Relaxed surfaces of Zr3C2 (R-3m)

Miller indices refer to the conventional cell with roughly a = 3.3 Å, c = 24.1 Å. A slab's termination, or an adsorbate's site, needn't be the most stable one. Unless it was free, the lattice is the bulk crystal's, which may come from another functional.

A (1 2 -3 14) slab (24 C and 36 Zr atoms), relaxed in PBEsol:
60
Lattice="8.7584 0 0 0 9.4962 0 0 0 26.6109" pbc="T T F"
Zr 8.542 4.496 7.63
C 6.813 5.625 7.913
Zr 4.954 7.011 8.377
Zr 5.645 3.966 8.53
C 3.786 5.224 8.784
C 3.146 8.372 8.773
Zr 1.465 0.165 9.037
Zr 1.926 6.585 9.288
Zr 2.516 3.488 9.398
C 0.637 4.688 9.608
C 0.096 8.07 9.603
Zr 7.023 9.175 9.961
Zr 7.53 6.057 10.084
Zr 8.161 2.885 10.26
C 5.663 7.431 10.426
C 6.268 4.063 10.608
Zr 3.776 8.613 10.856
Zr 4.404 5.453 11.067
Zr 5.002 2.302 11.221
C 3.128 3.504 11.504
C 2.52 6.831 11.453
Zr 0.637 8.062 11.782
Zr 1.248 4.897 11.947
Zr 1.876 1.715 12.073
C 8.756 2.912 12.411
C 8.148 6.271 12.363
Zr 6.286 7.496 12.644
Zr 6.893 4.311 12.843
Zr 7.489 1.128 12.972
C 5.615 2.338 13.324
C 5.02 5.691 13.287
Zr 3.147 6.901 13.639
Zr 3.742 3.718 13.768
Zr 4.349 0.533 13.967
C 2.487 1.759 14.248
C 1.879 5.117 14.2
Zr 0 6.314 14.538
Zr 0.629 3.133 14.664
Zr 1.24 9.463 14.829
C 7.508 4.526 15.107
C 8.115 1.199 15.158
Zr 5.633 5.728 15.39
Zr 6.231 2.576 15.544
Zr 6.859 8.913 15.755
C 4.367 3.966 16.003
C 4.972 0.599 16.185
Zr 2.474 5.144 16.351
Zr 3.105 1.973 16.527
Zr 3.612 8.35 16.65
C 1.24 3.341 17.003
C 1.781 9.456 17.008
Zr 8.119 4.541 17.213
Zr 8.709 1.445 17.322
Zr 0.412 7.864 17.574
C 6.849 2.806 17.827
C 7.489 9.154 17.838
Zr 4.99 4.064 18.081
Zr 5.681 1.018 18.234
C 3.822 2.404 18.698
Zr 2.094 3.534 18.981

A (10-10) slab (22 C and 33 Zr atoms), relaxed in PBEsol:
55
Lattice="3.3103 0 0 0 24.1136 0 0 0 28.3786" pbc="T T F"
Zr 0 18.587 7.783
C 1.655 17.4 8.472
Zr 1.655 2.535 8.652
C 0 1.35 9.339
Zr 0 16.127 9.586
Zr 0 10.687 9.696
Zr 1.655 0.067 10.446
C 1.655 9.507 10.38
C 1.655 14.716 10.411
Zr 1.655 18.678 10.457
Zr 0 2.621 11.331
Zr 0 13.531 11.315
C 0 22.782 11.28
C 0 17.463 11.396
Zr 0 8.173 11.454
C 1.655 6.76 12.234
Zr 1.655 21.593 12.166
C 1.655 1.399 12.258
Zr 1.655 10.711 12.395
Zr 1.655 16.092 12.35
Zr 0 5.527 13.094
Zr 0 0.025 13.213
C 0 9.461 13.299
C 0 14.674 13.273
Zr 0 18.654 13.299
C 1.655 22.711 14.134
Zr 1.655 2.582 14.16
Zr 1.655 8.038 14.189
Zr 1.655 13.494 14.219
C 1.655 17.478 14.244
C 0 1.402 15.106
C 0 6.615 15.079
Zr 0 21.535 15.079
Zr 0 16.051 15.166
Zr 0 10.549 15.285
Zr 1.655 5.364 15.984
Zr 1.655 24.097 16.028
C 1.655 9.316 16.145
C 1.655 14.677 16.121
Zr 1.655 18.596 16.212
Zr 0 7.902 16.925
Zr 0 13.454 17.047
C 0 22.726 16.983
Zr 0 2.544 17.063
C 0 17.407 17.099
Zr 1.655 16.009 17.932
Zr 1.655 21.512 17.921
C 1.655 1.36 17.967
C 1.655 6.569 17.998
Zr 0 5.389 18.683
Zr 0 24.062 18.793
C 0 14.725 19.04
Zr 1.655 13.541 19.727
C 1.655 22.79 19.907
Zr 0 21.603 20.595
